Relaxed structures: P63/mmc AuSn(10-11) on I41md NbP(001)

3 cells of AuSn(10-11) on 8 of NbP(001), with [01-1-1] along [1-10]; the film is strained by +2.6% and −0.9% in the plane and −0.9% along its normal. The learned potential PET-MAD placed the film on the substrate, for up to three pairs of terminations. DFT then relaxed up to 6 Å on each side of the interface, with the rest of the substrate held and the rest of the film rigid, and the same atoms of each slab alone.

The interface (24 Au, 40 Nb, 40 P and 24 Sn atoms), relaxed in r2SCAN+rVV10:
128
Lattice="6.6686 6.6686 0 -6.6686 6.6686 0 0 0 38.4" pbc="T T F"
P -1.666 4.993 6.799
P 1.668 4.993 6.799
P -5.001 8.327 6.799
P -1.667 8.327 6.799
P 1.668 8.327 6.799
P 5.002 8.327 6.799
P -1.667 11.662 6.799
P 1.668 11.662 6.799
Nb 0.003 3.326 7.682
Nb -3.331 6.66 7.682
Nb 0.003 6.66 7.682
Nb 3.338 6.66 7.682
Nb -3.331 9.994 7.682
Nb 0.003 9.994 7.682
Nb 3.338 9.994 7.682
Nb 0.003 13.329 7.682
P 0.002 1.66 9.619
P -3.333 4.994 9.619
P 0.002 4.994 9.619
P 3.336 4.994 9.619
P -3.333 8.328 9.619
P 0.002 8.328 9.619
P 3.336 8.328 9.619
P 0.002 11.663 9.619
Nb -1.666 3.328 10.584
Nb 1.668 3.328 10.584
Nb -5 6.662 10.584
Nb -1.666 6.662 10.584
Nb 1.668 6.662 10.584
Nb 5.003 6.662 10.584
Nb -1.666 9.997 10.584
Nb 1.668 9.997 10.584
P 0 0 12.475
P -3.334 3.334 12.475
P 0 3.334 12.475
P 3.334 3.334 12.475
P -3.334 6.669 12.475
P 0 6.669 12.475
P 3.334 6.669 12.475
P 0 10.003 12.475
Nb -1.667 1.667 13.417
Nb 1.667 1.667 13.417
Nb -5.001 5.001 13.417
Nb -1.667 5.002 13.417
Nb 1.667 5.002 13.417
Nb 5.002 5.002 13.417
Nb -1.667 8.336 13.417
Nb 1.667 8.336 13.417
P -1.662 3.338 15.322
P 1.666 3.329 15.322
P -4.993 6.669 15.32
P -1.668 6.669 15.32
P 1.665 6.669 15.305
P 5.007 6.669 15.306
P -1.662 10.001 15.322
P 1.666 10.009 15.322
Nb 3.336 5.009 16.244
Nb 3.336 8.329 16.244
Nb 0.005 1.652 16.27
Nb -3.332 5.014 16.283
Nb 0.002 5.012 16.261
Nb -3.332 8.324 16.283
Nb 0.002 8.326 16.261
Nb 0.005 11.686 16.27
P 1.699 5.024 18.157
P 4.96 5.041 18.164
P -5.002 5.075 18.21
P -1.644 5.065 18.205
P -5.002 8.265 18.211
P -1.644 8.275 18.205
P 1.699 8.316 18.158
P 4.959 8.299 18.165
Nb 0.001 3.323 18.892
Nb 0.001 10.017 18.892
Nb -3.322 3.36 18.998
Nb -3.322 9.981 18.997
Nb -3.308 6.67 19.227
Nb 0.081 6.67 19.154
Nb 3.32 6.67 19.206
Nb 6.575 6.67 19.18
Sn 1.503 4.098 21.164
Sn 1.503 9.249 21.168
Sn -1.355 2.586 21.282
Sn -1.354 10.76 21.281
Au -3.235 4.655 21.58
Sn -5.209 6.675 21.589
Sn -1.405 6.673 21.629
Au -3.235 8.691 21.581
Au 1.633 6.674 21.692
Au 4.723 6.672 21.671
Au 1.107 2.267 23.278
Au 1.107 11.085 23.279
Au -1.498 2.042 24.099
Sn 3.136 6.676 24.08
Au -1.498 11.309 24.099
Sn -2.973 4.478 24.349
Sn -2.974 8.874 24.349
Au -1.105 6.676 24.359
Sn 0.63 4.568 24.666
Sn 0.629 8.784 24.666
Sn -6.232 6.676 24.781
Au 3.147 4.454 25.998
Au -3.522 6.677 25.998
Au 3.147 8.9 25.998
Sn -1.01 2.227 27.337
Sn -1.01 6.672 27.337
Sn -1.01 11.118 27.337
Au 0.811 4.452 27.549
Au -5.858 6.675 27.549
Au 0.811 8.898 27.549
Sn -4.077 4.453 27.7
Sn 2.592 6.676 27.7
Sn -4.077 8.899 27.7
Au -1.578 4.447 29.033
Au 5.09 6.67 29.033
Au -1.578 8.893 29.033
Sn 1.029 4.44 30.354
Sn -5.639 6.662 30.354
Sn 1.029 8.885 30.354
Au -3.884 4.44 30.611
Au 2.785 6.663 30.611
Au -3.884 8.886 30.611
Sn 4.422 4.444 30.877
Sn -2.247 6.666 30.877
Sn 4.422 8.889 30.877
Au 0.239 2.215 31.703
Au 0.239 6.661 31.703
Au 0.239 11.107 31.703

The strained slab of P63/mmc AuSn(10-11) alone (24 Au and 24 Sn atoms), relaxed in r2SCAN+rVV10:
48
Lattice="6.6686 6.6686 0 -6.6686 6.6686 0 0 0 24" pbc="T T F"
Sn 1.936 4.504 6.673
Sn -4.732 6.728 6.673
Sn 1.937 8.95 6.673
Sn -1.336 2.316 7.105
Au -2.878 4.54 7.08
Sn -1.336 6.762 7.106
Au 3.79 6.763 7.08
Au -2.879 8.985 7.08
Sn -1.336 11.207 7.106
Au 1.162 2.265 8.317
Au 1.162 6.711 8.316
Au 1.162 11.157 8.316
Sn -3.06 4.461 9.831
Sn 3.609 6.684 9.831
Sn -3.059 8.907 9.831
Au -1.18 2.257 9.968
Au -1.18 6.703 9.968
Au -1.179 11.149 9.968
Sn 0.688 4.484 10.086
Sn -5.98 6.707 10.086
Sn 0.688 8.93 10.086
Au 3.164 4.45 11.542
Au -3.505 6.673 11.542
Au 3.164 8.895 11.542
Sn -0.993 2.222 12.881
Sn -0.993 6.668 12.881
Sn -0.993 11.114 12.881
Au 0.827 4.448 13.093
Au -5.841 6.671 13.093
Au 0.827 8.893 13.093
Sn -4.06 4.449 13.244
Sn 2.609 6.671 13.244
Sn -4.06 8.894 13.244
Au -1.561 4.443 14.577
Au 5.107 6.666 14.577
Au -1.561 8.889 14.577
Sn 1.046 4.435 15.898
Sn -5.623 6.658 15.898
Sn 1.046 8.881 15.898
Au -3.867 4.436 16.155
Au 2.802 6.658 16.155
Au -3.867 8.881 16.155
Sn 4.438 4.439 16.421
Sn -2.23 6.662 16.421
Sn 4.438 8.885 16.421
Au 0.256 2.211 17.247
Au 0.256 6.656 17.247
Au 0.256 11.102 17.247

The interface (24 Au, 40 Nb, 40 P and 24 Sn atoms), relaxed in r2SCAN+rVV10:
128
Lattice="6.6686 6.6686 0 -6.6686 6.6686 0 0 0 38.4" pbc="T T F"
P -1.666 4.993 6.973
P 1.668 4.993 6.973
P -5.001 8.327 6.973
P -1.667 8.327 6.973
P 1.668 8.327 6.973
P 5.002 8.327 6.973
P -1.667 11.662 6.973
P 1.668 11.662 6.973
Nb 0.003 3.326 7.856
Nb -3.331 6.66 7.856
Nb 0.003 6.66 7.856
Nb 3.338 6.66 7.856
Nb -3.331 9.994 7.856
Nb 0.003 9.994 7.856
Nb 3.338 9.994 7.856
Nb 0.003 13.329 7.856
P 0.002 1.66 9.793
P -3.333 4.994 9.793
P 0.002 4.994 9.793
P 3.336 4.994 9.793
P -3.333 8.328 9.793
P 0.002 8.328 9.793
P 3.336 8.328 9.793
P 0.002 11.663 9.793
Nb -1.666 3.328 10.758
Nb 1.668 3.328 10.758
Nb -5 6.662 10.758
Nb -1.666 6.662 10.758
Nb 1.668 6.662 10.758
Nb 5.003 6.662 10.758
Nb -1.666 9.997 10.758
Nb 1.668 9.997 10.758
P 0 0 12.649
P -3.334 3.334 12.649
P 0 3.334 12.649
P 3.334 3.334 12.649
P -3.334 6.669 12.649
P 0 6.669 12.649
P 3.334 6.669 12.649
P 0 10.003 12.649
Nb -1.667 1.667 13.592
Nb 1.667 1.667 13.592
Nb -5.001 5.001 13.592
Nb -1.667 5.002 13.592
Nb 1.667 5.002 13.592
Nb 5.002 5.002 13.592
Nb -1.667 8.336 13.592
Nb 1.667 8.336 13.592
P -1.654 3.342 15.486
P 1.666 3.345 15.493
P -5.002 6.661 15.481
P -1.656 6.657 15.491
P 1.666 6.653 15.495
P 4.989 6.657 15.491
P -1.682 10.01 15.486
P 1.666 10.011 15.483
Nb 0.003 1.662 16.417
Nb -3.318 4.995 16.442
Nb -3.339 8.331 16.417
Nb -0.005 8.34 16.402
Nb 3.338 8.34 16.402
Nb -0.018 11.664 16.442
Nb 0.006 4.993 16.487
Nb 3.327 4.993 16.487
P -1.665 1.687 18.294
P 1.666 1.679 18.293
P -5.003 5.021 18.291
P 1.666 8.304 18.283
P -1.672 8.356 18.294
P -1.664 4.958 18.414
P 1.666 4.961 18.444
P -1.672 11.627 18.413
Nb -0.002 0.017 19.201
Nb -3.335 6.686 19.201
Nb -0.004 6.701 19.21
Nb 3.337 6.701 19.209
Nb 0.065 9.97 19.231
Nb 3.267 9.969 19.231
Nb 0 3.274 19.332
Nb -3.336 9.942 19.332
Au -5.001 5.062 21.107
Au -5.003 8.018 21.115
Au -1.499 8.208 21.071
Au 4.831 8.209 21.071
Sn 1.668 7.75 21.554
Sn 1.668 3.924 21.939
Au -0.412 5.664 21.858
Au 3.749 5.66 21.854
Sn -2.656 3.902 22.066
Sn -0.673 10.567 22.067
Sn -3.078 6.853 22.715
Sn 6.41 6.851 22.714
Au 1.67 9.815 23.482
Au -0.502 3.277 23.743
Au -2.827 9.946 23.742
Sn -0.493 5.831 24.916
Sn 3.836 5.829 24.917
Sn -4.997 5.522 25.008
Au 1.672 7.604 25.212
Au -0.534 0.928 25.349
Au -2.788 7.598 25.349
Sn 1.671 2.745 25.443
Sn -0.527 9.395 25.373
Sn 3.87 9.395 25.373
Au -2.775 5.225 26.766
Au 1.671 5.225 26.766
Au -0.552 11.894 26.766
Sn -0.559 1.038 28.171
Sn -2.782 7.706 28.171
Sn 1.664 7.706 28.171
Au -2.78 2.86 28.316
Au 1.666 2.86 28.316
Au -0.557 9.529 28.316
Sn -0.554 4.669 28.472
Sn 3.892 4.669 28.472
Sn 1.669 11.338 28.472
Au -5.007 7.15 29.904
Au -0.561 7.15 29.904
Au 3.884 7.15 29.904
Sn -2.797 2.977 31.223
Sn 1.649 2.977 31.223
Sn -0.574 9.645 31.223
Au -0.57 4.543 31.269
Au 3.876 4.543 31.269
Au 1.653 11.212 31.269
Sn -2.784 6.4 31.555
Sn 1.661 6.4 31.555
Sn 6.107 6.4 31.555

The strained slab of P63/mmc AuSn(10-11) alone (24 Au and 24 Sn atoms), relaxed in r2SCAN+rVV10:
48
Lattice="6.6686 6.6686 0 -6.6686 6.6686 0 0 0 24" pbc="T T F"
Au -4.995 8.057 6.813
Au -0.549 8.057 6.812
Au 3.897 8.057 6.813
Sn -2.772 3.914 7.451
Sn 1.674 3.914 7.451
Sn -0.549 10.582 7.451
Au -4.995 5.508 7.86
Au -0.549 5.508 7.86
Au 3.897 5.508 7.86
Sn -0.549 0.57 8.081
Sn -2.772 7.239 8.081
Sn 1.674 7.239 8.081
Au -0.549 3.176 9.339
Au -2.772 9.844 9.339
Au 1.674 9.844 9.339
Sn -4.995 5.678 10.741
Sn -0.549 5.678 10.741
Sn 3.897 5.678 10.741
Au -0.549 0.834 10.891
Au -2.772 7.502 10.891
Au 1.674 7.503 10.892
Sn 1.674 2.67 11.045
Sn -0.549 9.338 11.045
Sn 3.897 9.338 11.045
Au -2.772 5.174 12.447
Au 1.674 5.174 12.447
Au -0.549 11.843 12.447
Sn -0.556 0.987 13.852
Sn -2.779 7.655 13.852
Sn 1.667 7.655 13.852
Au -2.776 2.809 13.998
Au 1.669 2.809 13.998
Au -0.554 9.478 13.998
Sn -0.55 4.618 14.153
Sn 3.896 4.618 14.153
Sn 1.673 11.287 14.153
Au -5.004 7.099 15.586
Au -0.558 7.099 15.586
Au 3.888 7.099 15.586
Sn -2.793 2.926 16.904
Sn 1.652 2.926 16.904
Sn -0.57 9.594 16.904
Au -0.567 4.492 16.951
Au 3.879 4.492 16.951
Au 1.656 11.161 16.951
Sn -2.781 6.349 17.236
Sn 1.665 6.349 17.236
Sn 6.111 6.349 17.236
